Relaxed structures: Ca6As3Br2Cl

In Ca6As3Br2Cl, every As atom was replaced by P, Sb or Bi. Each began in the structure of Ca6As3Br2Cl, and the atoms and the lattice relaxed within its symmetry.

Ca6As3Br2Cl (P31m), relaxed in r2SCAN (VASP):
{"group": "P31m", "cell": {"a": 7.595, "c": 7.499}, "sites": [["As", "3c", 0, 0.3319, 0.4552], ["Br", "2b", "1/3", "2/3", 0.0127], ["Ca", "1a", 0, 0, 0.6414], ["Ca", "2b", "1/3", "2/3", 0.6274], ["Ca", "3c", 0, 0.6726, 0.2471], ["Cl", "1a", 0, 0, 0.0173]]}

Ca6As3Br2Cl (P31m), relaxed in PBE+D3(BJ) (VASP):
{"group": "P31m", "cell": {"a": 7.492, "c": 7.45}, "sites": [["As", "3c", 0, 0.3318, 0.4546], ["Br", "2b", "1/3", "2/3", 0.0128], ["Ca", "1a", 0, 0, 0.6437], ["Ca", "2b", "1/3", "2/3", 0.6293], ["Ca", "3c", 0, 0.6727, 0.2455], ["Cl", "1a", 0, 0, 0.0176]]}

Ca6As3Br2Cl (P31m), relaxed in vdW-DF2 (SIESTA):
{"group": "P31m", "cell": {"a": 7.726, "c": 7.635}, "sites": [["As", "3c", 0, 0.6684, 0.5432], ["Br", "2b", "1/3", "2/3", 0.9894], ["Ca", "1a", 0, 0, 0.358], ["Ca", "2b", "1/3", "2/3", 0.3736], ["Ca", "3c", 0, 0.3267, 0.7521], ["Cl", "1a", 0, 0, 0.9841]]}

Ca6P3Br2Cl (P31m), relaxed in PBEsol (GPAW):
{"group": "P31m", "cell": {"a": 7.346, "c": 7.411}, "sites": [["Br", "2b", "1/3", "2/3", 0.012], ["Ca", "1a", 0, 0, 0.639], ["Ca", "2b", "1/3", "2/3", 0.6251], ["Ca", "3c", 0, 0.6727, 0.2504], ["Cl", "1a", 0, 0, 0.0176], ["P", "3c", 0, 0.3319, 0.4546]]}

Ca6P3Br2Cl (P31m), relaxed in PBE+D3(BJ) (VASP):
{"group": "P31m", "cell": {"a": 7.318, "c": 7.424}, "sites": [["Br", "2b", "1/3", "2/3", 0.0106], ["Ca", "1a", 0, 0, 0.6401], ["Ca", "2b", "1/3", "2/3", 0.6258], ["Ca", "3c", 0, 0.3274, 0.2505], ["Cl", "1a", 0, 0, 0.0165], ["P", "3c", 0, 0.6682, 0.455]]}

Ca6P3Br2Cl (P31m), relaxed in vdW-DF2 (SIESTA):
{"group": "P31m", "cell": {"a": 7.536, "c": 7.601}, "sites": [["Br", "2b", "1/3", "2/3", 0.0087], ["Ca", "1a", 0, 0, 0.6383], ["Ca", "2b", "1/3", "2/3", 0.623], ["Ca", "3c", 0, 0.6732, 0.2529], ["Cl", "1a", 0, 0, 0.0152], ["P", "3c", 0, 0.3316, 0.4567]]}

Ca6Sb3Br2Cl (P31m), relaxed in PBEsol (GPAW):
{"group": "P31m", "cell": {"a": 7.965, "c": 7.492}, "sites": [["Br", "2b", "1/3", "2/3", 0.0195], ["Ca", "1a", 0, 0, 0.6517], ["Ca", "2b", "1/3", "2/3", 0.6377], ["Ca", "3c", 0, 0.6723, 0.2336], ["Cl", "1a", 0, 0, 0.0202], ["Sb", "3c", 0, 0.332, 0.4529]]}

Ca6Sb3Br2Cl (P31m), relaxed in PBE+D3(BJ) (VASP):
{"group": "P31m", "cell": {"a": 7.948, "c": 7.517}, "sites": [["Br", "2b", "1/3", "2/3", 0.0185], ["Ca", "1a", 0, 0, 0.6532], ["Ca", "2b", "1/3", "2/3", 0.6387], ["Ca", "3c", 0, 0.6723, 0.2327], ["Cl", "1a", 0, 0, 0.02], ["Sb", "3c", 0, 0.3319, 0.4533]]}

Ca6Sb3Br2Cl (P31m), relaxed in vdW-DF2 (SIESTA):
{"group": "P31m", "cell": {"a": 8.194, "c": 7.721}, "sites": [["Br", "2b", "1/3", "2/3", 0.9855], ["Ca", "1a", 0, 0, 0.3479], ["Ca", "2b", "1/3", "2/3", 0.364], ["Ca", "3c", 0, 0.3276, 0.764], ["Cl", "1a", 0, 0, 0.9829], ["Sb", "3c", 0, 0.6684, 0.5441]]}

Ca6Bi3Br2Cl (P31m), relaxed in PBEsol (GPAW):
{"group": "P31m", "cell": {"a": 8.095, "c": 7.516}, "sites": [["Bi", "3c", 0, 0.3321, 0.4527], ["Br", "2b", "1/3", "2/3", 0.021], ["Ca", "1a", 0, 0, 0.6546], ["Ca", "2b", "1/3", "2/3", 0.6404], ["Ca", "3c", 0, 0.6723, 0.2298], ["Cl", "1a", 0, 0, 0.0208]]}

Ca6Bi3Br2Cl (P31m), relaxed in PBE+D3(BJ) (VASP):
{"group": "P31m", "cell": {"a": 8.077, "c": 7.537}, "sites": [["Bi", "3c", 0, 0.6681, 0.4532], ["Br", "2b", "1/3", "2/3", 0.0202], ["Ca", "1a", 0, 0, 0.6563], ["Ca", "2b", "1/3", "2/3", 0.6416], ["Ca", "3c", 0, 0.3277, 0.2284], ["Cl", "1a", 0, 0, 0.021]]}

Ca6Bi3Br2Cl (P31m), relaxed in vdW-DF2 (SIESTA):
{"group": "P31m", "cell": {"a": 8.319, "c": 7.754}, "sites": [["Bi", "3c", 0, 0.6685, 0.5442], ["Br", "2b", "1/3", "2/3", 0.9844], ["Ca", "1a", 0, 0, 0.3446], ["Ca", "2b", "1/3", "2/3", 0.3612], ["Ca", "3c", 0, 0.3276, 0.7679], ["Cl", "1a", 0, 0, 0.9823]]}

Ca6Sb3Br2Cl (P31m), held on the lattice of Ca6As3Br2Cl, relaxed in r2SCAN (VASP):
{"group": "P31m", "cell": {"a": 7.596, "c": 7.499}, "sites": [["Br", "2b", "1/3", "2/3", 0.9836], ["Ca", "1a", 0, 0, 0.3407], ["Ca", "2b", "1/3", "2/3", 0.3548], ["Ca", "3c", 0, 0.3281, 0.7717], ["Cl", "1a", 0, 0, 0.9797], ["Sb", "3c", 0, 0.6682, 0.5472]]}

Ca6Sb3Br2Cl (P31m), held on the lattice of Ca6As3Br2Cl, relaxed in PBEsol (GPAW):
{"group": "P31m", "cell": {"a": 7.515, "c": 7.435}, "sites": [["Br", "2b", "1/3", "2/3", 0.0182], ["Ca", "1a", 0, 0, 0.6598], ["Ca", "2b", "1/3", "2/3", 0.6462], ["Ca", "3c", 0, 0.6723, 0.2271], ["Cl", "1a", 0, 0, 0.0214], ["Sb", "3c", 0, 0.332, 0.4515]]}

Ca6Sb3Br2Cl (P31m), held on the lattice of Ca6As3Br2Cl, relaxed in PBE+D3(BJ) (VASP):
{"group": "P31m", "cell": {"a": 7.492, "c": 7.45}, "sites": [["Br", "2b", "1/3", "2/3", 0.983], ["Ca", "1a", 0, 0, 0.3384], ["Ca", "2b", "1/3", "2/3", 0.3527], ["Ca", "3c", 0, 0.3278, 0.7737], ["Cl", "1a", 0, 0, 0.979], ["Sb", "3c", 0, 0.6682, 0.5481]]}

Ca6Sb3Br2Cl (P31m), held on the lattice of Ca6As3Br2Cl, relaxed in vdW-DF2 (SIESTA):
{"group": "P31m", "cell": {"a": 7.726, "c": 7.635}, "sites": [["Br", "2b", "1/3", "2/3", 0.986], ["Ca", "1a", 0, 0, 0.3407], ["Ca", "2b", "1/3", "2/3", 0.3564], ["Ca", "3c", 0, 0.3278, 0.7702], ["Cl", "1a", 0, 0, 0.9812], ["Sb", "3c", 0, 0.6685, 0.5456]]}
